Relaxed structures from a DFT study of CpH adsorbed on Ir(111)

They can include metastable forms and reference structures, such as a clean host or a free molecule. Learned potentials proposed many of the starting structures, and made any amorphous part.

A slab (C5H6Ir96), relaxed in rev-vdW-DF2 with the first 64 atoms held:
107
Lattice="10.9144 0 0 -5.4572 9.4522 0 0 0 27.5" pbc="T T F"
Ir 1.364 0.788 6
Ir 4.093 0.788 6
Ir 6.822 0.788 6
Ir 9.55 0.788 6
Ir 0 3.151 6
Ir 2.729 3.151 6
Ir 5.457 3.151 6
Ir 8.186 3.151 6
Ir -1.364 5.514 6
Ir 1.364 5.514 6
Ir 4.093 5.514 6
Ir 6.822 5.514 6
Ir -2.729 7.877 6
Ir 0 7.877 6
Ir 2.729 7.877 6
Ir 5.457 7.877 6
Ir 0 0 8.228
Ir 2.729 0 8.228
Ir 5.457 0 8.228
Ir 8.186 0 8.228
Ir -1.364 2.363 8.228
Ir 1.364 2.363 8.228
Ir 4.093 2.363 8.228
Ir 6.822 2.363 8.228
Ir -2.729 4.726 8.228
Ir 0 4.726 8.228
Ir 2.729 4.726 8.228
Ir 5.457 4.726 8.228
Ir -4.093 7.089 8.228
Ir -1.364 7.089 8.228
Ir 1.364 7.089 8.228
Ir 4.093 7.089 8.228
Ir 0 1.575 10.456
Ir 2.729 1.575 10.456
Ir 5.457 1.575 10.456
Ir 8.186 1.575 10.456
Ir -1.364 3.938 10.456
Ir 1.364 3.938 10.456
Ir 4.093 3.938 10.456
Ir 6.822 3.938 10.456
Ir -2.729 6.301 10.456
Ir 0 6.301 10.456
Ir 2.729 6.301 10.456
Ir 5.457 6.301 10.456
Ir -4.093 8.665 10.456
Ir -1.364 8.665 10.456
Ir 1.364 8.665 10.456
Ir 4.093 8.665 10.456
Ir 1.364 0.788 12.684
Ir 4.093 0.788 12.684
Ir 6.822 0.788 12.684
Ir 9.55 0.788 12.684
Ir 0 3.151 12.684
Ir 2.729 3.151 12.684
Ir 5.457 3.151 12.684
Ir 8.186 3.151 12.684
Ir -1.364 5.514 12.684
Ir 1.364 5.514 12.684
Ir 4.093 5.514 12.684
Ir 6.822 5.514 12.684
Ir -2.729 7.877 12.684
Ir 0 7.877 12.684
Ir 2.729 7.877 12.684
Ir 5.457 7.877 12.684
Ir 1.368 2.36 14.899
Ir 4.098 2.375 14.894
Ir 6.827 2.362 14.903
Ir 9.555 2.35 14.896
Ir -2.727 4.726 14.895
Ir 0.009 4.727 14.894
Ir 2.738 4.741 14.916
Ir 5.461 4.741 14.912
Ir -1.361 7.088 14.899
Ir 1.383 7.087 14.904
Ir 4.099 7.082 14.939
Ir 6.812 7.084 14.901
Ir -2.735 9.446 14.897
Ir 0.013 9.448 14.901
Ir 2.75 9.435 14.917
Ir 5.443 9.431 14.92
Ir 0.01 1.586 17.078
Ir 2.745 1.574 17.079
Ir 5.461 1.576 17.08
Ir 8.198 1.588 17.078
Ir -1.35 3.931 17.078
Ir 1.363 3.921 17.08
Ir 4.106 3.917 17.07
Ir 6.845 3.922 17.078
Ir -2.7 6.294 17.076
Ir -0.006 6.29 17.074
Ir -4.046 8.679 17.058
Ir -1.353 8.663 17.077
Ir 1.339 8.683 17.059
Ir 2.703 6.284 17.166
Ir 5.506 6.278 17.17
Ir 4.105 8.655 17.263
C 2.912 6.659 19.258
C 5.297 6.66 19.261
C 3.384 8.084 19.283
C 4.821 8.085 19.281
H 4.103 4.804 19.568
H 1.944 6.481 19.743
H 2.782 8.891 19.705
H 5.422 8.892 19.703
C 4.104 5.878 19.818
H 6.263 6.487 19.75
H 4.104 5.964 20.927

A slab (C5H6Ir96), relaxed in rev-vdW-DF2 with the first 64 atoms held:
107
Lattice="10.9144 0 0 -5.4572 9.4522 0 0 0 27.5" pbc="T T F"
Ir 1.364 0.788 6
Ir 4.093 0.788 6
Ir 6.822 0.788 6
Ir 9.55 0.788 6
Ir 0 3.151 6
Ir 2.729 3.151 6
Ir 5.457 3.151 6
Ir 8.186 3.151 6
Ir -1.364 5.514 6
Ir 1.364 5.514 6
Ir 4.093 5.514 6
Ir 6.822 5.514 6
Ir -2.729 7.877 6
Ir 0 7.877 6
Ir 2.729 7.877 6
Ir 5.457 7.877 6
Ir 0 0 8.228
Ir 2.729 0 8.228
Ir 5.457 0 8.228
Ir 8.186 0 8.228
Ir -1.364 2.363 8.228
Ir 1.364 2.363 8.228
Ir 4.093 2.363 8.228
Ir 6.822 2.363 8.228
Ir -2.729 4.726 8.228
Ir 0 4.726 8.228
Ir 2.729 4.726 8.228
Ir 5.457 4.726 8.228
Ir -4.093 7.089 8.228
Ir -1.364 7.089 8.228
Ir 1.364 7.089 8.228
Ir 4.093 7.089 8.228
Ir 0 1.575 10.456
Ir 2.729 1.575 10.456
Ir 5.457 1.575 10.456
Ir 8.186 1.575 10.456
Ir -1.364 3.938 10.456
Ir 1.364 3.938 10.456
Ir 4.093 3.938 10.456
Ir 6.822 3.938 10.456
Ir -2.729 6.301 10.456
Ir 0 6.301 10.456
Ir 2.729 6.301 10.456
Ir 5.457 6.301 10.456
Ir -4.093 8.665 10.456
Ir -1.364 8.665 10.456
Ir 1.364 8.665 10.456
Ir 4.093 8.665 10.456
Ir 1.364 0.788 12.684
Ir 4.093 0.788 12.684
Ir 6.822 0.788 12.684
Ir 9.55 0.788 12.684
Ir 0 3.151 12.684
Ir 2.729 3.151 12.684
Ir 5.457 3.151 12.684
Ir 8.186 3.151 12.684
Ir -1.364 5.514 12.684
Ir 1.364 5.514 12.684
Ir 4.093 5.514 12.684
Ir 6.822 5.514 12.684
Ir -2.729 7.877 12.684
Ir 0 7.877 12.684
Ir 2.729 7.877 12.684
Ir 5.457 7.877 12.684
Ir -1.362 2.363 14.9
Ir 1.371 2.356 14.892
Ir 4.098 2.36 14.897
Ir 6.826 2.368 14.891
Ir -2.725 4.738 14.902
Ir 0.001 4.727 14.895
Ir 2.739 4.729 14.895
Ir 5.472 4.74 14.909
Ir -4.085 7.093 14.934
Ir -1.381 7.081 14.909
Ir 1.368 7.084 14.903
Ir 4.119 7.085 14.911
Ir -5.445 9.444 14.906
Ir -2.747 9.431 14.931
Ir -0.007 9.441 14.898
Ir 2.745 9.44 14.908
Ir 0.007 1.603 17.071
Ir 2.752 1.6 17.073
Ir 5.472 1.566 17.079
Ir 8.191 1.572 17.079
Ir -1.344 3.926 17.079
Ir 1.38 3.937 17.077
Ir 4.097 3.931 17.079
Ir 6.836 3.895 17.063
Ir 0.022 6.292 17.08
Ir 2.731 6.288 17.08
Ir -1.325 8.665 17.066
Ir 1.375 8.658 17.079
Ir 4.072 8.681 17.067
Ir -2.704 6.267 17.179
Ir 5.477 6.256 17.16
Ir -4.078 8.716 17.254
C -3.281 6.386 19.234
C 6.127 6.577 19.172
C 5.923 8.043 19.232
C -3.74 8.719 19.407
H 4.952 8.483 19.485
H -1.685 7.911 19.57
H -2.959 5.461 19.728
H 1.765 0.287 19.794
H 5.491 5.949 19.811
C -2.729 7.681 19.848
H -2.761 7.612 20.957
